Relaxed structures: I222 Ag2BaSnS4(001) on P42/mnm MnF2(110)

1 cell of Ag2BaSnS4(001) on 2 of MnF2(110), with [100] along [001]; the film is strained by −3.9% and −4.4% in the plane and +5.8% along its normal. The learned potential PET-MAD placed the film on the substrate, for up to three pairs of terminations. DFT then relaxed up to 6 Å on each side of the interface, with the rest of the substrate held and the rest of the film rigid, and the same atoms of each slab alone.

The interface (12 Ag, 6 Ba, 48 F, 24 Mn, 24 S and 6 Sn atoms), relaxed in r2SCAN+rVV10:
120
Lattice="6.5793 0 0 0 6.8383 0 0 0 60.48" pbc="T T F"
F 0 0 7.539
F 3.29 0 7.539
Mn 1.645 0 8.88
Mn 4.934 0 8.88
F 1.645 2.078 8.88
F 4.934 2.078 8.88
Mn 0 3.419 8.88
Mn 3.29 3.419 8.88
F 1.645 4.76 8.88
F 4.934 4.76 8.88
F 0 0 10.221
F 3.29 0 10.221
F 0 3.419 10.958
F 3.29 3.419 10.958
Mn 0 0 12.299
Mn 3.29 0 12.299
F 1.645 1.341 12.299
F 4.934 1.341 12.299
Mn 1.645 3.419 12.299
Mn 4.934 3.419 12.299
F 1.645 5.498 12.299
F 4.934 5.498 12.299
F 0 3.419 13.64
F 3.29 3.419 13.64
F 0 0 14.377
F 3.29 0 14.377
Mn 1.645 0 15.718
Mn 4.934 0 15.718
F 1.645 2.078 15.718
F 4.934 2.078 15.718
Mn 0 3.419 15.718
Mn 3.29 3.419 15.718
F 1.645 4.76 15.718
F 4.934 4.76 15.718
F 0 0 17.059
F 3.29 0 17.059
F 0 3.419 17.797
F 3.29 3.419 17.797
Mn 0 0 19.137
Mn 3.29 0 19.137
F 1.645 1.341 19.137
F 4.934 1.341 19.137
Mn 1.645 3.419 19.137
Mn 4.934 3.419 19.137
F 1.645 5.498 19.137
F 4.934 5.498 19.137
F 0 3.419 20.478
F 3.29 3.419 20.478
F 0 0 21.216
F 3.29 0 21.216
Mn 4.921 0.001 22.512
F 4.923 2.075 22.494
F 4.942 4.761 22.531
F 1.654 2.078 22.635
Mn 3.306 3.424 22.595
Mn 6.56 3.4 22.598
F 1.635 4.742 22.615
Mn 1.648 6.827 22.552
F 6.544 0.017 23.835
F 3.304 6.836 23.881
F 6.459 3.327 24.7
F 3.416 3.425 24.699
F 1.589 5.501 25.616
F 4.904 1.26 25.846
Mn 1.655 3.404 25.819
F 1.552 1.279 25.913
Mn 3.261 6.798 25.947
Mn 6.536 6.778 25.858
F 4.958 5.453 26.048
Mn 4.94 3.33 26.324
F 0.228 3.815 27.337
F 3.083 3.107 27.359
S 2.854 5.989 28.305
Ag 0.825 0.258 28.711
S 5.593 1.755 28.824
Ba 1.512 3.514 29.647
Sn 4.287 0.142 29.968
S 5.571 5.23 30.973
S 2.888 1.269 31.531
Ag 0.811 6.73 31.74
Ag 4.285 3.413 32.56
S 2.253 4.753 32.83
S 6.197 1.93 32.876
Sn 0.98 3.31 34.261
Ba 4.271 6.725 34.264
S 2.287 1.905 35.679
S 6.254 4.71 35.681
Ag 4.273 3.305 35.844
Ag 0.984 6.726 36.962
S 5.581 1.29 37.125
S 2.965 5.319 37.13
Ba 0.981 3.305 38.544
Sn 4.27 6.729 38.541
S 2.964 1.291 39.961
S 5.577 5.324 39.959
Ag 0.983 6.724 40.124
Ag 4.274 3.307 41.242
S 6.254 1.899 41.41
S 2.291 4.709 41.405
Sn 0.98 3.31 42.821
Ba 4.271 6.725 42.825
S 2.287 1.905 44.239
S 6.254 4.71 44.241
Ag 4.273 3.305 44.404
Ag 0.984 6.726 45.522
S 5.581 1.29 45.685
S 2.965 5.319 45.69
Ba 0.981 3.305 47.105
Sn 4.27 6.729 47.101
S 2.968 1.307 48.498
S 5.581 5.316 48.497
Ag 0.98 6.736 48.87
Ag 4.273 3.316 49.714
S 2.24 4.684 50.043
S 6.302 1.94 50.054
Ba 4.27 6.73 51.212
Sn 0.984 3.314 51.588
Ag 4.277 3.317 52.832
S 2.397 1.884 52.885
S 6.155 4.752 52.881

The strained slab of I222 Ag2BaSnS4(001) alone (12 Ag, 6 Ba, 24 S and 6 Sn atoms), relaxed in r2SCAN+rVV10:
48
Lattice="6.5793 0 0 0 6.8383 0 0 0 38.4" pbc="T T F"
S 5.606 1.263 7
S 2.784 5.236 6.999
Ag 0.903 6.666 7.052
Sn 4.194 6.666 8.295
Ba 0.911 3.248 8.67
S 2.942 1.199 9.84
S 5.456 5.294 9.834
Ag 0.905 6.673 10.176
Ag 4.198 3.251 11.035
S 6.176 1.827 11.386
S 2.209 4.661 11.382
Sn 0.909 3.24 12.777
Ba 4.199 6.655 12.78
S 2.216 1.835 14.194
S 6.182 4.641 14.197
Ag 4.201 3.235 14.36
Ag 0.913 6.657 15.477
S 5.509 1.221 15.64
S 2.893 5.249 15.646
Ba 0.91 3.236 17.06
Sn 4.199 6.659 17.057
S 2.892 1.222 18.477
S 5.505 5.254 18.474
Ag 0.911 6.654 18.64
Ag 4.202 3.237 19.757
S 6.183 1.83 19.925
S 2.22 4.64 19.92
Sn 0.909 3.24 21.337
Ba 4.199 6.655 21.34
S 2.216 1.835 22.755
S 6.182 4.641 22.757
Ag 4.201 3.235 22.92
Ag 0.913 6.657 24.037
S 5.509 1.221 24.2
S 2.893 5.249 24.206
Ba 0.91 3.236 25.62
Sn 4.199 6.659 25.617
S 2.896 1.237 27.013
S 5.509 5.247 27.012
Ag 0.909 6.666 27.386
Ag 4.202 3.246 28.23
S 6.23 1.87 28.569
S 2.168 4.614 28.558
Ba 4.199 6.66 29.728
Sn 0.912 3.245 30.104
Ag 4.205 3.247 31.348
S 2.325 1.814 31.401
S 6.083 4.682 31.397
